Relaxed structures: Mn7Pd9

In Mn7Pd9, every Mn atom was replaced by V, Fe or Ni. Each began in the structure of Mn7Pd9, and the atoms and the lattice relaxed within its symmetry.

Mn7Pd9 (I4/mmm), spin-polarized, relaxed in r2SCAN:
{"group": "I4/mmm", "cell": {"a": 8.029, "c": 7.327}, "sites": [["Mn", "2a", 0, 0, 0], ["Mn", "4c", 0, 0.5, 0], ["Mn", "8h", 0.2411, 0.2411, 0.5], ["Pd", "2b", 0, 0, 0.5], ["Pd", "16n", 0, 0.2517, 0.2398]]}

Mn7Pd9 (I4/mmm), spin-polarized, relaxed in PBEsol:
{"group": "I4/mmm", "cell": {"a": 7.784, "c": 7.396}, "sites": [["Mn", "2a", 0, 0, 0], ["Mn", "4c", 0, 0.5, 0], ["Mn", "8h", 0.2453, 0.2453, 0.5], ["Pd", "2b", 0, 0, 0.5], ["Pd", "16n", 0, 0.2518, 0.2424]]}

Mn7Pd9 (I4/mmm), spin-polarized, relaxed in HSE06:
{"group": "I4/mmm", "cell": {"a": 8.209, "c": 7.25}, "sites": [["Mn", "2a", 0, 0, 0], ["Mn", "4c", 0, 0.5, 0], ["Mn", "8h", 0.2383, 0.2383, 0.5], ["Pd", "2b", 0, 0, 0.5], ["Pd", "16n", 0, 0.2517, 0.238]]}

Mn7Pd9 (I4/mmm), spin-polarized, relaxed in HISS:
{"group": "I4/mmm", "cell": {"a": 8.319, "c": 7.154}, "sites": [["Mn", "2a", 0, 0, 0], ["Mn", "4c", 0, 0.5, 0], ["Mn", "8h", 0.2371, 0.2371, 0.5], ["Pd", "2b", 0, 0, 0.5], ["Pd", "16n", 0, 0.2518, 0.2369]]}

V7Pd9 (I4/mmm), relaxed in PBEsol:
{"group": "I4/mmm", "cell": {"a": 7.543, "c": 7.727}, "sites": [["Pd", "2b", 0, 0, 0.5], ["Pd", "16n", 0, 0.2509, 0.2449], ["V", "2a", 0, 0, 0], ["V", "4c", 0, 0.5, 0], ["V", "8h", 0.249, 0.249, 0]]}

V7Pd9 (I4/mmm), relaxed in HSE06:
{"group": "I4/mmm", "cell": {"a": 7.532, "c": 7.821}, "sites": [["Pd", "2b", 0, 0, 0.5], ["Pd", "16n", 0, 0.2509, 0.2453], ["V", "2a", 0, 0, 0], ["V", "4c", 0, 0.5, 0], ["V", "8h", 0.2495, 0.2495, 0]]}

V7Pd9 (I4/mmm), relaxed in HISS:
{"group": "I4/mmm", "cell": {"a": 7.558, "c": 7.829}, "sites": [["Pd", "2b", 0, 0, 0.5], ["Pd", "16n", 0, 0.2507, 0.245], ["V", "2a", 0, 0, 0], ["V", "4c", 0, 0.5, 0], ["V", "8h", 0.2471, 0.2471, 0.5]]}

Fe7Pd9 (I4/mmm), spin-polarized, not the ground state, relaxed in HSE06:
{"group": "I4/mmm", "cell": {"a": 8.248, "c": 6.909}, "sites": [["Fe", "2a", 0, 0, 0], ["Fe", "4c", 0, 0.5, 0], ["Fe", "8h", 0.2355, 0.2355, 0.5], ["Pd", "2b", 0, 0, 0.5], ["Pd", "16n", 0, 0.2532, 0.2329]]}

Fe7Pd9 (I4/mmm), spin-polarized, not the ground state, relaxed in HISS:
{"group": "I4/mmm", "cell": {"a": 8.311, "c": 6.881}, "sites": [["Fe", "2a", 0, 0, 0], ["Fe", "4c", 0, 0.5, 0], ["Fe", "8h", 0.2347, 0.2347, 0.5], ["Pd", "2b", 0, 0, 0.5], ["Pd", "16n", 0, 0.253, 0.2324]]}

Ni7Pd9 (I4/mmm), spin-polarized, relaxed in PBEsol (doubtful):
{"group": "I4/mmm", "cell": {"a": 7.555, "c": 7.225}, "sites": [["Ni", "2a", 0, 0, 0], ["Ni", "4c", 0, 0.5, 0], ["Ni", "8h", 0.2474, 0.2474, 0.5], ["Pd", "2b", 0, 0, 0.5], ["Pd", "16n", 0, 0.2524, 0.2416]]}

Ni7Pd9 (I4/mmm), spin-polarized, relaxed in HSE06 (doubtful):
{"group": "I4/mmm", "cell": {"a": 8.03, "c": 6.891}, "sites": [["Ni", "2a", 0, 0, 0], ["Ni", "4c", 0, 0.5, 0], ["Ni", "8h", 0.2384, 0.2384, 0.5], ["Pd", "2b", 0, 0, 0.5], ["Pd", "16n", 0, 0.2517, 0.2355]]}

Ni7Pd9 (I4/mmm), spin-polarized, relaxed in HISS (doubtful):
{"group": "I4/mmm", "cell": {"a": 8.131, "c": 6.779}, "sites": [["Ni", "2a", 0, 0, 0], ["Ni", "4c", 0, 0.5, 0], ["Ni", "8h", 0.2363, 0.2363, 0.5], ["Pd", "2b", 0, 0, 0.5], ["Pd", "16n", 0, 0.2517, 0.2338]]}

V7Pd9 (I4/mmm), held on the lattice of Mn7Pd9, relaxed in r2SCAN:
{"group": "I4/mmm", "cell": {"a": 8.031, "c": 7.33}, "sites": [["Pd", "2b", 0, 0, 0.5], ["Pd", "16n", 0, 0.2529, 0.2488], ["V", "2a", 0, 0, 0], ["V", "4c", 0, 0.5, 0], ["V", "8h", 0.244, 0.244, 0]]}

V7Pd9 (I4/mmm), held on the lattice of Mn7Pd9, relaxed in PBEsol:
{"group": "I4/mmm", "cell": {"a": 7.784, "c": 7.396}, "sites": [["Pd", "2b", 0, 0, 0.5], ["Pd", "16n", 0, 0.2519, 0.2469], ["V", "2a", 0, 0, 0], ["V", "4c", 0, 0.5, 0], ["V", "8h", 0.2473, 0.2473, 0]]}

V7Pd9 (I4/mmm), held on the lattice of Mn7Pd9, relaxed in HSE06:
{"group": "I4/mmm", "cell": {"a": 8.209, "c": 7.257}, "sites": [["Pd", "2b", 0, 0, 0.5], ["Pd", "16n", 0, 0.2555, 0.2557], ["V", "2a", 0, 0, 0], ["V", "4c", 0, 0.5, 0], ["V", "8h", 0.2249, 0.2249, 0]]}

V7Pd9 (I4/mmm), held on the lattice of Mn7Pd9, relaxed in HISS:
{"group": "I4/mmm", "cell": {"a": 8.32, "c": 7.161}, "sites": [["Pd", "2b", 0, 0, 0.5], ["Pd", "16n", 0, 0.2552, 0.2635], ["V", "2a", 0, 0, 0], ["V", "4c", 0, 0.5, 0], ["V", "8h", 0.2101, 0.2101, 0]]}
